Relaxed point defects in Ba4GaON3 (Pbca)

Each is one defect in a periodic cell, named by the atoms that it adds and removes. Nearby atoms may have rearranged, and its site needn't be the most stable one. Unless it was free, the lattice is the bulk crystal's, which may come from another functional.

Ba in place of one N atom (Ba65Ga16N47O16, charge +4, atomic moments summing to 0.6 μB), loosely relaxed in r2SCAN:
144
Lattice="-7.8764 0 7.8645 7.8764 0 7.8645 0 24.7194 0" pbc="T T T"
Ba 0.163 1.321 1.11
N -0.464 21.59 1.051
N 1.2 15.663 1.234
Ba 0.481 18.919 1.893
Ba -0.438 6.406 2.036
N -0.954 3.157 2.561
Ba 0.039 13.865 2.66
Ba 1.134 23.137 2.683
N -2.777 15.577 2.796
N 0.176 9.22 3.17
Ga -2.201 4.019 3.625
Ba 1.523 3.544 3.701
N -2.379 5.899 3.747
Ba 2.51 16.06 3.727
O -1.896 23.961 3.722
Ga -1.506 16.57 3.807
N 1.508 6.311 3.921
N -1.415 18.435 3.851
O 1.889 0.779 3.989
N 2.509 18.625 4.029
Ga 1.543 8.194 4.059
O -2.402 11.465 4.076
Ga 2.412 20.492 4.074
O 1.903 12.911 4.244
Ba -1.422 21.015 4.173
Ba -2.423 8.555 4.338
N -3.272 2.924 4.796
N 4.485 3.111 4.95
N -0.44 15.484 4.985
Ba -1.013 1.382 5.086
N 2.831 9.164 5.073
N 1.19 21.502 5.121
Ba -3.969 23.161 5.088
Ba 3.844 23.188 5.118
Ba 0.037 10.948 5.192
Ba -2.727 13.981 5.246
Ba 5.115 14.011 5.409
Ba -4.146 5.264 5.557
Ba 3.488 5.736 5.791
Ba 0.464 18.147 5.824
Ba -0.376 5.8 5.962
Ba -3.461 18.216 5.986
Ba 4.391 18.191 6.024
Ba -4.973 1.432 6.513
Ba 2.865 1.481 6.539
Ba -3.875 10.951 6.527
Ba 1.059 13.947 6.65
N -2.75 21.481 6.647
N 0.558 3.153 6.671
N 5.12 21.484 6.671
Ba -0.1 23.18 6.69
Ba -5.953 7.632 6.794
N -1.284 9.15 6.836
Ba 3.938 10.976 6.751
N -4.446 15.562 6.761
N 3.448 15.516 6.894
O -2.007 0.745 7.644
O 5.911 0.727 7.632
N -2.673 6.224 7.567
Ba 1.579 8.651 7.573
Ba 2.468 21.043 7.628
Ba -5.413 21.065 7.614
N 5.464 6.235 7.722
Ga -2.62 8.107 7.697
O -1.816 13.127 7.737
Ga -1.533 20.502 7.734
Ga 6.346 20.499 7.74
Ga 5.648 8.114 7.772
N -1.423 18.643 7.796
N 6.429 18.634 7.831
Ga -6.299 4.052 7.93
Ga 1.582 4.152 7.94
O 5.735 12.902 7.893
N -5.365 18.501 7.936
Ba -2.29 3.516 8.049
Ba 5.441 3.499 8.029
N 1.472 6.032 7.963
O 1.595 11.458 7.985
Ga -5.469 16.643 8.002
N 2.489 18.479 7.965
O -5.834 24.072 7.983
O 1.953 24.101 8.04
O -5.73 12.111 8.135
Ga 2.384 16.617 8.057
Ba -1.483 16.104 8.191
Ba 6.404 16.102 8.193
N -4.067 8.986 8.606
N 4.361 9.136 8.806
Ba -6.564 9.894 8.774
Ba -0.926 10.859 8.886
N -0.506 21.601 8.937
Ba 0.182 1.355 8.968
N 2.821 3.161 8.978
N -4.973 3.258 8.951
Ba -4.009 13.928 8.955
N 1.157 15.628 9.134
Ba 5.09 23.139 9.117
Ba -2.843 23.153 9.09
Ba 3.756 13.955 9.17
Ba 6.179 10.862 9.525
Ba 3.563 6.487 9.674
Ba -4.35 6.322 9.788
Ba -0.45 6.513 9.812
Ba 0.455 18.949 9.761
Ba -3.489 18.94 9.933
Ba 4.399 18.938 9.937
Ba 3.977 1.343 10.535
N -1.106 3.217 10.523
Ba 1.121 23.143 10.535
Ba -3.811 1.375 10.563
Ba 2.677 10.866 10.589
Ba -0.188 13.927 10.603
N 0.303 9.178 10.656
N -2.758 15.601 10.684
N -4.428 21.571 10.722
N 3.438 21.585 10.703
Ba -4.533 11.099 11.076
Ba 1.44 3.603 11.415
O -2.057 24.12 11.55
Ga -2.394 4.128 11.562
N -2.476 6.024 11.637
Ba 2.442 16.119 11.617
Ga -1.554 16.634 11.724
N -1.442 18.5 11.728
Ga 1.451 8.182 11.755
O 1.789 0.831 11.858
N 2.504 18.644 11.881
Ga 2.396 20.509 11.918
O 1.704 12.866 12.005
Ba -1.494 21.054 12.02
N 1.441 6.33 12.064
Ba -2.291 8.58 12.24
O -2.306 11.452 12.186
N 2.647 9.227 12.838
Ba -1.038 1.429 12.935
N -0.528 15.584 12.969
N 1.161 21.499 12.965
Ba 0.064 10.917 13.121
Ba -0.605 5.587 13.692
Ba 0.44 18.244 13.698
Ba 1.158 14.027 14.418
N 0.592 3.143 14.502
Ba -0.085 23.187 14.548
N -0.678 8.9 14.841

Ga in place of one O atom (Ba64Ga17N48O15, charge +1, atomic moments summing to 0.9 μB), relaxed in r2SCAN:
144
Lattice="-7.8764 0 7.8645 7.8764 0 7.8645 0 24.7194 0" pbc="T T T"
N -0.513 21.511 1.011
Ba -0.005 1.464 1.22
Ba -1.042 10.871 1.233
N 1.098 15.575 1.18
Ba 0.407 18.822 1.863
Ba -0.388 6.668 2.067
Ba 1.105 22.931 2.36
N -1.156 3.246 2.813
N 0.574 9.259 2.843
Ba -0.144 13.845 2.772
Ba 1.552 3.799 3.673
Ba 2.419 15.99 3.688
O -2.251 24.147 3.73
Ga -2.389 4.277 3.822
N -2.459 6.149 3.825
O -1.958 11.678 3.757
Ga -1.59 16.572 3.791
N -1.491 18.451 3.862
N 1.51 6.332 4.02
N 2.435 18.619 4.016
Ga 1.616 8.202 4.062
O 1.998 13.089 4.084
Ga 2.353 20.487 4.063
Ba -2.417 8.77 4.168
Ba -1.562 21.052 4.218
Ga 1.546 0.576 4.363
N 4.471 3.13 5.007
N -3.506 3.266 5.037
N -0.553 15.494 5.002
N -5.048 9.153 5.111
N 2.848 9.181 5.114
Ba 0.16 10.913 5.086
N 1.149 21.525 5.112
Ba 3.956 23.134 5.089
Ba -4.193 23.223 5.13
Ba -2.867 13.886 5.171
Ba 4.99 13.867 5.162
Ba -1.373 1.623 5.392
Ba 3.562 5.806 5.823
Ba -4.357 5.908 5.819
Ba 0.395 18.132 5.803
Ba -0.408 5.87 5.971
Ba -3.533 18.075 5.969
Ba 4.338 18.135 5.971
Ba 1.063 13.893 6.615
Ba -5.097 1.553 6.68
N -1.09 9.183 6.662
Ba -3.809 10.914 6.694
Ba 4.081 10.912 6.709
N 5.086 21.428 6.652
N -2.784 21.516 6.679
Ba -0.031 23.225 6.71
N 0.429 3.166 6.811
N -4.494 15.458 6.779
N 3.392 15.473 6.781
Ba 3.243 1.492 6.99
Ba -5.442 20.948 7.49
Ba -6.349 8.74 7.61
Ba 1.531 8.714 7.591
Ba 2.436 21.011 7.645
O 5.734 0.724 7.728
Ga -2.332 8.215 7.721
Ga 5.536 8.206 7.728
O -1.953 13.075 7.688
O 5.911 13.069 7.705
Ga 6.3 20.432 7.701
Ga -1.568 20.488 7.725
N 5.433 6.342 7.78
N -2.439 6.353 7.785
N -1.507 18.615 7.767
N 6.383 18.571 7.775
N 1.493 6.092 7.924
N -5.416 18.406 7.921
N 2.455 18.426 7.926
O -5.944 23.939 7.879
O -2.162 0.834 7.952
Ga -6.304 4.228 8.05
Ga 1.569 4.217 7.957
N -6.387 6.103 7.975
O -5.956 11.639 8.005
O 1.938 11.656 8.023
Ga -5.531 16.539 7.987
Ga 2.349 16.555 7.98
Ba -2.425 3.805 8.105
Ba -1.535 15.996 8.105
Ba 6.331 15.957 8.088
Ba 5.554 3.819 8.221
O 2.085 23.988 8.152
N -3.389 9.287 8.917
N 4.49 9.272 8.938
Ba 0.148 1.509 9.009
N 2.814 3.251 9.034
Ba -4.083 13.823 9.013
Ba 3.785 13.83 9.031
N 1.101 15.578 9.034
N -0.515 21.537 8.955
N -5.054 3.239 9.087
Ba -1.05 10.852 9.094
Ba -2.835 23.112 9.111
Ba 4.952 23.14 9.167
Ba 3.527 6.633 9.732
Ba -4.329 6.65 9.748
Ba 0.411 18.833 9.708
Ba -0.393 6.593 9.917
Ba 4.35 18.839 9.92
Ba -3.544 18.881 9.904
Ba -3.52 1.541 10.422
Ba 2.857 10.834 10.529
Ba -4.979 10.855 10.547
N -1.142 3.212 10.612
Ba -0.15 13.823 10.618
N -2.84 15.542 10.599
N 5.045 15.588 10.605
Ba 1.035 23.199 10.557
Ba 4.062 1.491 10.71
N 0.55 9.232 10.707
N -4.476 21.52 10.669
N 3.414 21.514 10.708
Ba 1.554 3.705 11.52
Ba 2.403 15.971 11.538
O -1.976 11.653 11.623
Ga -1.602 16.524 11.65
Ga -2.364 4.226 11.679
N -2.445 6.097 11.707
N -1.483 18.389 11.695
O -1.814 23.951 11.674
N 1.48 6.294 11.879
Ga 1.585 8.167 11.927
O 1.984 13.059 11.941
N 2.435 18.576 11.876
Ga 2.347 20.447 11.882
O 1.916 0.735 12.023
Ba -1.454 20.956 11.972
Ba -2.388 8.725 12.06
Ba 0.152 10.902 12.946
N -0.556 15.448 12.855
N 1.118 21.453 12.936
Ba -1.037 1.586 13.072
Ba 0.397 18.069 13.658
Ba -0.384 5.825 13.855
Ba -0.18 23.196 14.432
N -1.096 9.179 14.541
Ba 1.062 13.876 14.47
N 0.456 3.159 14.759

Ga in place of one O atom (Ba64Ga17N48O15, charge +3), relaxed in r2SCAN:
144
Lattice="-7.8764 0 7.8645 7.8764 0 7.8645 0 24.7194 0" pbc="T T T"
Ba 0.034 1.433 1.071
N -0.48 21.516 1.12
Ba -1.176 10.878 1.222
N 1.133 15.572 1.216
Ba 0.433 18.804 1.906
Ba -0.548 6.979 1.975
N -1.293 3.16 2.636
Ba 1.068 23.04 2.59
N 0.528 9.436 2.827
Ba -0.103 13.836 2.757
Ba 1.204 4.217 2.923
Ga -2.402 4.231 3.737
Ba 2.456 15.984 3.704
N -2.448 6.096 3.771
O -2.13 11.587 3.825
Ga -1.556 16.531 3.819
N -1.436 18.397 3.906
O -1.93 24.082 3.858
N 1.322 6.501 4.003
Ga 1.551 8.337 4.015
O 2.012 13.088 4.11
N 2.458 18.628 4.05
Ga 2.364 20.492 4.09
Ba -2.436 8.778 4.227
Ba -1.435 20.924 4.3
N 4.076 3.052 4.827
Ga 2.29 2.324 5.037
N -0.52 15.44 5.012
N -3.378 3.194 5.061
N -5.061 9.102 5.111
N 2.826 9.235 5.083
Ba 0.085 10.995 5.118
Ba 3.903 23.161 5.095
Ba -1.055 1.547 5.193
Ba -2.851 13.892 5.188
Ba 5.041 13.898 5.212
N 1.207 21.557 5.169
Ba -3.973 23.143 5.215
Ba 3.384 5.799 5.692
Ba -4.346 5.911 5.712
Ba 0.452 18.052 5.85
Ba -0.399 5.734 5.925
Ba -3.5 18.08 6.015
Ba 4.364 18.118 6.011
N 1.124 3.012 6.406
Ba -5.143 1.504 6.546
Ba 1.091 13.912 6.634
N -1.107 9.153 6.66
Ba -3.777 10.925 6.667
Ba 3.943 10.981 6.671
N -2.75 21.466 6.723
N 5.151 21.504 6.686
N -4.484 15.465 6.796
N 3.421 15.474 6.821
Ba -0.105 23.212 6.789
Ba 3.428 1.071 7.46
Ba 1.509 8.663 7.532
O 5.947 0.518 7.596
Ga 5.377 8.217 7.632
Ba -6.317 8.835 7.637
Ba -5.443 20.948 7.632
Ba 2.483 21.019 7.634
O -1.887 0.742 7.7
Ga -6.37 4.217 7.724
N -2.465 6.286 7.71
N 5.229 6.339 7.683
Ga -2.343 8.163 7.698
O -1.974 13.027 7.675
O 5.929 13.1 7.742
Ga 6.332 20.453 7.749
N -1.442 18.591 7.8
N 6.407 18.598 7.801
Ga -1.532 20.452 7.782
Ga 1.786 4.068 7.929
O 1.749 11.524 7.945
Ba -2.547 3.689 7.955
N 1.429 5.889 7.971
O -5.938 11.598 7.95
Ga -5.51 16.543 8.012
Ga 2.392 16.556 8.037
N -5.387 18.413 7.966
N 2.502 18.427 7.978
Ba 5.551 3.852 8.07
N -6.589 6.025 8.145
Ba -1.488 16.006 8.14
Ba 6.366 15.975 8.103
O -5.987 24.145 8.139
O 2.036 23.886 8.229
N -5.07 3.207 8.728
N -3.397 9.195 8.933
N 4.392 9.276 8.875
Ba -1.006 10.844 9.047
Ba -4.034 13.862 9.022
N -0.51 21.535 9.004
Ba 0.111 1.427 9.145
N 2.808 3.043 9.14
Ba 3.825 13.855 9.101
N 1.136 15.57 9.074
Ba -2.829 23.086 9.157
Ba 5.12 23.04 9.343
Ba -4.331 6.635 9.66
Ba 3.474 6.622 9.716
Ba 0.46 18.854 9.764
Ba -0.442 6.579 9.873
Ba 4.39 18.834 9.97
Ba -3.509 18.873 9.957
Ba -3.735 1.471 10.33
Ba 2.815 10.82 10.526
Ba -5.02 10.941 10.521
N -1.396 3.038 10.568
Ba -0.15 13.827 10.639
N -2.798 15.576 10.617
N 5.07 15.574 10.62
Ba 1.117 23.109 10.629
N 0.507 9.205 10.708
N -4.49 21.562 10.705
Ba 4.023 1.492 10.905
N 3.53 21.535 10.855
O -2.001 24.035 11.526
Ba 1.329 3.724 11.576
Ga -2.512 4.144 11.609
Ba 2.404 15.983 11.587
N -2.521 5.988 11.694
O -2.032 11.593 11.667
Ga -1.564 16.554 11.681
N -1.453 18.421 11.74
O 1.603 0.831 11.928
N 1.429 6.278 11.858
Ga 1.559 8.156 11.909
Ba -2.487 8.82 11.947
N 2.478 18.581 11.915
O 1.932 13.021 11.951
Ga 2.416 20.446 11.986
Ba -1.435 20.957 12.056
Ba -1.058 1.423 12.918
N -0.527 15.472 12.885
Ba 0.115 10.887 12.956
N 1.173 21.451 13.02
Ba 0.428 18.099 13.7
Ba -0.498 6.158 13.824
N 0.39 3.172 14.477
N -1.094 9.073 14.544
Ba 1.084 13.865 14.48
Ba -0.148 23.168 14.587

Ga in place of one O atom (Ba64Ga17N48O15, charge -1, atomic moments summing to 0.9 μB), relaxed in r2SCAN:
144
Lattice="-7.8764 0 7.8645 7.8764 0 7.8645 0 24.7194 0" pbc="T T T"
N -0.595 21.507 1.049
Ba -1.057 10.852 1.239
N 1.124 15.532 1.176
Ba -0.061 1.449 1.281
Ba 0.429 18.882 1.854
Ba -0.42 6.656 2.074
Ba 1.284 22.859 2.299
N -1.214 3.249 2.768
Ba -0.15 13.841 2.766
N 0.533 9.281 2.862
Ba 1.459 3.744 3.666
Ba 2.417 15.96 3.696
O -2.402 24.206 3.735
Ga -2.412 4.267 3.825
O -2 11.685 3.753
Ga -1.552 16.596 3.795
N -1.471 18.476 3.842
N -2.457 6.144 3.886
N 1.513 6.353 4.001
N 2.495 18.519 3.984
Ga 1.611 8.217 4.056
O 1.948 13.054 4.114
Ga 2.415 20.394 4.085
Ga 1.589 0.536 4.237
Ba -2.447 8.744 4.196
Ba -1.544 21.102 4.155
N -3.541 3.238 5.009
N -0.529 15.519 5.012
N 4.549 3.215 5.088
N -5.063 9.197 5.127
N 2.816 9.231 5.116
Ba 0.124 10.911 5.086
N 1.141 21.316 5.14
Ba 3.916 23.159 5.077
Ba -2.852 13.91 5.17
Ba 5.025 13.881 5.179
Ba -4.241 23.217 5.17
Ba -1.327 1.567 5.378
Ba -4.37 5.834 5.842
Ba 3.535 5.812 5.818
Ba 0.428 18.255 5.791
Ba -0.406 5.948 5.973
Ba -3.501 18.055 5.963
Ba 4.363 18.135 5.977
Ba 1.063 13.884 6.619
N 5.025 21.359 6.644
N -2.765 21.507 6.644
Ba 0.064 23.193 6.625
Ba -5.103 1.576 6.677
N -1.136 9.207 6.687
Ba -3.824 10.936 6.691
Ba 4.085 10.923 6.708
N -4.456 15.432 6.795
N 3.415 15.466 6.788
Ba 3.148 1.525 6.886
N 0.262 3.31 6.939
Ba -5.395 20.928 7.432
Ba -6.331 8.727 7.629
Ba 1.541 8.76 7.616
O 5.731 0.659 7.664
Ga -2.378 8.223 7.748
Ga 5.516 8.192 7.727
O -1.891 13.084 7.688
O 5.936 13.064 7.701
Ga 6.266 20.426 7.719
Ga -1.565 20.498 7.723
Ba 2.479 21.017 7.683
O -5.791 23.761 7.687
N 5.431 6.326 7.795
N -2.455 6.364 7.784
N -1.491 18.616 7.773
N 6.415 18.552 7.785
N 1.519 6.182 7.92
N -5.41 18.373 7.901
N 2.456 18.416 7.925
O -2.159 0.827 7.968
Ga -6.35 4.252 8.04
Ga 1.508 4.293 7.993
N -6.443 6.135 7.966
O -5.976 11.641 8.008
Ga -5.518 16.514 7.984
Ga 2.353 16.551 7.97
Ba -2.317 3.794 8.079
Ba 5.508 3.764 8.128
O 1.986 11.712 8.066
Ba -1.469 16.018 8.099
Ba 6.369 15.976 8.1
O 2.083 23.971 8.193
N -3.426 9.299 8.943
N 4.472 9.261 8.94
Ba 0.169 1.52 9.009
N 2.757 3.285 9.02
Ba -4.023 13.827 9.017
Ba 3.807 13.844 9.027
N 1.134 15.553 9.042
N -0.554 21.524 8.994
N -5.039 3.349 9.066
Ba -1.068 10.85 9.109
Ba -2.814 23.142 9.097
Ba 4.928 23.168 9.161
Ba 3.526 6.59 9.74
Ba 0.414 18.896 9.718
Ba -4.356 6.5 9.75
Ba -0.393 6.614 9.929
Ba -3.522 18.841 9.88
Ba 4.364 18.834 9.923
Ba -3.575 1.647 10.394
Ba -5.027 10.871 10.54
N -1.1 3.272 10.64
Ba 2.881 10.861 10.553
Ba -0.12 13.804 10.617
N -2.794 15.512 10.596
N 5.076 15.599 10.619
Ba 0.992 23.18 10.571
Ba 3.996 1.504 10.706
N 0.549 9.264 10.716
N -4.385 21.427 10.718
N 3.387 21.477 10.672
Ba 1.527 3.715 11.537
Ba 2.403 15.977 11.531
O -1.977 11.682 11.623
Ga -1.571 16.512 11.649
Ga -2.316 4.27 11.719
N -2.435 6.152 11.721
N -1.461 18.37 11.676
O -1.722 23.858 11.74
N 1.494 6.328 11.887
Ga 1.591 8.194 11.932
N 2.473 18.552 11.89
Ga 2.355 20.428 11.874
O 1.807 0.798 12.025
Ba -2.449 8.74 12.027
O 2.02 13.07 11.957
Ba -1.523 20.968 11.972
N -0.528 15.441 12.863
N 1.102 21.393 12.93
Ba 0.134 10.891 12.969
Ba -1.023 1.556 13.053
Ba 0.406 18.113 13.653
Ba -0.408 5.85 13.855
Ba -0.199 23.167 14.436
N -1.13 9.184 14.538
Ba 1.079 13.867 14.477
N 0.459 3.159 14.747

Ga in place of one O atom (Ba64Ga17N48O15, charge -3), relaxed in r2SCAN:
144
Lattice="-7.8764 0 7.8645 7.8764 0 7.8645 0 24.7194 0" pbc="T T T"
N -0.648 21.51 1.087
N 1.135 15.52 1.175
Ba -0.064 1.437 1.275
Ba -1.064 10.843 1.251
Ba 0.417 18.906 1.867
Ba -0.41 6.597 2.088
Ba 1.31 22.873 2.317
N -1.27 3.269 2.714
Ba -0.157 13.848 2.765
N 0.523 9.292 2.867
Ba 1.423 3.707 3.616
O -2.002 11.703 3.745
Ba 2.423 15.958 3.713
O -2.51 24.207 3.691
Ga -2.415 4.278 3.832
Ga -1.567 16.601 3.796
N -1.503 18.48 3.838
N -2.427 6.164 3.928
N 1.528 6.361 4.013
N 2.488 18.49 3.968
Ga 1.616 8.219 4.057
O 1.922 13.037 4.131
Ga 2.404 20.378 4.082
Ba -1.535 21.155 4.135
Ga 1.637 0.568 4.196
Ba -2.454 8.731 4.181
N -3.538 3.254 5.023
N -0.538 15.518 5.008
Ba 3.975 23.15 5.045
N 4.61 3.253 5.115
N -5.084 9.214 5.137
N 2.817 9.262 5.106
Ba 0.112 10.895 5.09
N 1.101 21.244 5.146
Ba -2.862 13.911 5.167
Ba 5.031 13.877 5.19
Ba -4.288 23.216 5.169
Ba -1.26 1.537 5.292
Ba 3.542 5.827 5.813
Ba 0.414 18.303 5.775
Ba -4.354 5.85 5.861
Ba -0.39 5.957 5.982
Ba -3.51 18.101 5.959
Ba 4.357 18.215 5.988
Ba 1.048 13.877 6.618
N -2.79 21.489 6.642
Ba 0.073 23.272 6.619
Ba -5.122 1.574 6.674
N -1.174 9.213 6.694
Ba -3.808 10.915 6.693
Ba 4.095 10.903 6.714
N 4.961 21.278 6.673
Ba 3.146 1.525 6.834
N -4.454 15.441 6.794
N 3.416 15.461 6.785
N 0.292 3.35 6.937
Ba -5.404 20.958 7.469
O 5.807 0.544 7.552
Ba 1.543 8.763 7.64
O -5.812 23.768 7.647
Ba -6.308 8.725 7.685
O -1.885 13.076 7.678
O 5.94 13.055 7.687
Ga -1.576 20.503 7.722
Ba 2.432 21.037 7.674
N -2.42 6.334 7.824
N 5.464 6.309 7.823
Ga -2.379 8.197 7.775
Ga 5.519 8.175 7.754
N 6.421 18.528 7.811
N -1.5 18.611 7.774
Ga 6.231 20.41 7.76
O -1.94 0.686 7.866
N 1.555 6.234 7.886
N -5.439 18.382 7.888
N 2.424 18.414 7.917
Ba -2.309 3.716 8.028
Ga -6.336 4.266 8.011
Ga 1.528 4.335 7.995
N -6.418 6.16 7.959
O -5.952 11.672 8.024
Ga -5.527 16.522 7.978
Ga 2.345 16.551 7.957
Ba 5.501 3.734 8.055
O 2.005 11.743 8.089
Ba -1.471 16.027 8.086
Ba 6.358 15.987 8.101
O 2.059 23.985 8.247
Ba 0.225 1.556 9.016
N -5.002 3.369 9.019
N -3.439 9.284 8.956
N 4.465 9.251 8.954
Ba -4.03 13.828 9.004
Ba 3.8 13.844 9.015
N 1.135 15.542 9.035
N -0.572 21.501 9.017
N 2.762 3.365 9.064
Ba -1.072 10.837 9.12
Ba -2.797 23.192 9.089
Ba 4.858 23.179 9.154
Ba 3.532 6.491 9.746
Ba 0.402 18.892 9.722
Ba -4.339 6.351 9.768
Ba -0.388 6.526 9.923
Ba -3.534 18.84 9.873
Ba 4.342 18.865 9.919
Ba -3.604 1.709 10.521
N -1.061 3.317 10.637
Ba -5.029 10.873 10.552
Ba 2.884 10.863 10.556
Ba -0.129 13.801 10.617
N -2.781 15.492 10.591
N 5.074 15.584 10.619
Ba 0.961 23.185 10.583
Ba 3.974 1.546 10.712
N 0.542 9.269 10.718
N -4.378 21.39 10.723
N 3.342 21.467 10.675
Ba 2.397 15.979 11.532
Ba 1.528 3.712 11.595
O -1.954 11.705 11.613
Ga -2.259 4.3 11.742
Ga -1.581 16.512 11.656
N -1.49 18.369 11.682
O -1.662 23.85 11.694
N -2.398 6.191 11.755
N 1.531 6.331 11.878
Ga 1.6 8.193 11.92
N 2.454 18.535 11.874
Ga 2.327 20.417 11.883
O 1.792 0.802 12.048
Ba -2.454 8.746 11.992
O 2.011 13.063 11.971
Ba -1.529 20.979 11.956
N -0.527 15.443 12.864
Ba -0.99 1.536 13.039
Ba 0.142 10.869 12.987
N 1.073 21.36 12.952
Ba 0.393 18.165 13.656
Ba -0.397 5.902 13.863
Ba 1.071 13.868 14.478
Ba -0.248 23.156 14.488
N -1.139 9.183 14.557
N 0.491 3.193 14.693

Ga in place of one O atom (Ba64Ga17N48O15, charge +2, atomic moments summing to 0.5 μB), relaxed in r2SCAN:
144
Lattice="-7.8764 0 7.8645 7.8764 0 7.8645 0 24.7194 0" pbc="T T T"
Ba 0.018 1.48 1.064
Ba -1.156 10.887 1.222
N 1.144 15.586 1.209
N -0.459 21.517 1.179
Ba 0.453 18.804 1.928
Ba -0.538 6.919 1.988
N -1.3 3.209 2.664
Ba 1.069 23.103 2.652
N 0.531 9.406 2.8
Ba -0.073 13.838 2.762
Ba 1.289 4.152 3.014
Ba 2.489 16.015 3.695
Ga -2.428 4.27 3.754
N -2.501 6.135 3.754
O -2.063 11.634 3.779
Ga -1.549 16.528 3.83
N -1.43 18.393 3.92
O -1.874 24.066 3.862
N 1.327 6.493 4.036
Ga 1.552 8.324 4.004
O 2.065 13.12 4.089
N 2.483 18.654 4.05
Ga 2.386 20.522 4.11
Ba -2.461 8.792 4.184
Ba -1.415 20.934 4.307
N 3.937 3.085 4.598
Ga 2.276 2.032 4.992
N -0.507 15.431 5.014
Ba -1.031 1.569 5.149
N -3.388 3.232 5.082
N -5.088 9.111 5.085
N 2.817 9.256 5.06
Ba 0.096 10.984 5.12
Ba 3.98 23.181 5.131
Ba -2.847 13.879 5.187
Ba 5.021 13.888 5.197
N 1.219 21.553 5.203
Ba -3.915 23.165 5.263
Ba 3.377 5.694 5.672
Ba -4.39 5.925 5.707
Ba -0.417 5.717 5.907
Ba 0.474 18.052 5.858
Ba -3.496 18.113 6.026
Ba 4.371 18.165 6.034
N 1.13 2.937 6.398
Ba -5.202 1.529 6.507
N -1.107 9.142 6.63
Ba 1.117 13.917 6.622
Ba -3.828 10.911 6.664
Ba 3.959 10.965 6.673
N -4.478 15.491 6.784
N 3.432 15.494 6.815
N -2.731 21.483 6.771
N 5.145 21.489 6.764
Ba -0.078 23.234 6.787
O 5.965 0.51 7.548
Ba 1.51 8.617 7.474
Ba 3.416 1.033 7.553
Ga 5.384 8.199 7.642
Ba -6.384 8.797 7.595
O -1.912 0.695 7.685
Ga -6.403 4.244 7.726
N -2.479 6.291 7.696
N 5.222 6.326 7.681
Ga -2.356 8.165 7.663
O -1.995 13.023 7.659
O 5.912 13.089 7.72
Ba -5.445 20.989 7.683
Ba 2.463 21.053 7.686
N -1.418 18.584 7.788
N 6.447 18.6 7.808
Ga -1.499 20.448 7.791
Ga 6.359 20.461 7.807
Ba -2.571 3.697 7.913
Ga 1.765 4.029 7.891
N 1.399 5.859 7.938
O 1.745 11.516 7.927
O -5.963 11.613 7.953
Ga -5.49 16.562 8.018
Ga 2.404 16.562 8.042
N -5.362 18.434 7.992
N 2.509 18.434 8.005
Ba 5.502 3.842 8.143
N -6.57 6.069 8.077
Ba -1.489 16.006 8.137
Ba 6.367 15.979 8.11
O -6.035 24.225 8.18
O 2.002 23.854 8.314
N -5.102 3.223 8.699
N -3.409 9.212 8.888
N 4.397 9.264 8.884
Ba -1.027 10.835 9.031
Ba -4.04 13.855 9.025
N -0.48 21.502 9.034
Ba 0.09 1.426 9.08
Ba 3.841 13.851 9.111
N 1.146 15.56 9.064
N 2.822 3.117 9.178
Ba -2.726 23.071 9.238
Ba 5.116 23.044 9.372
Ba -4.342 6.666 9.636
Ba 3.434 6.608 9.698
Ba -0.461 6.58 9.84
Ba 0.463 18.851 9.789
Ba -3.481 18.932 9.969
Ba 4.395 18.862 9.987
Ba -3.865 1.471 10.214
N -1.396 3.045 10.505
Ba 2.77 10.809 10.48
Ba -5.002 10.92 10.511
Ba -0.142 13.826 10.629
N -2.786 15.559 10.609
N 5.083 15.573 10.619
N 0.483 9.215 10.687
N -4.459 21.6 10.738
Ba 1.064 23.151 10.715
Ba 3.99 1.521 10.939
N 3.593 21.539 10.928
Ba 1.286 3.73 11.498
Ga -2.583 4.133 11.496
O -2.031 11.612 11.634
Ba 2.422 15.992 11.582
N -2.532 5.99 11.657
Ga -1.564 16.54 11.687
O -1.722 23.825 11.662
N -1.452 18.401 11.761
O 1.59 0.887 11.935
N 1.385 6.29 11.851
Ga 1.521 8.16 11.897
O 1.956 13.031 11.936
N 2.474 18.593 11.918
Ba -2.483 8.755 11.983
Ga 2.444 20.463 12.026
Ba -1.39 20.954 12.145
Ba -1.122 1.44 12.881
Ba 0.084 10.9 12.939
N -0.519 15.449 12.877
N 1.216 21.468 13.078
Ba 0.446 18.073 13.714
Ba -0.541 6.022 13.789
N 0.348 3.205 14.469
N -1.142 9.097 14.513
Ba 1.096 13.877 14.472
Ba -0.159 23.207 14.603
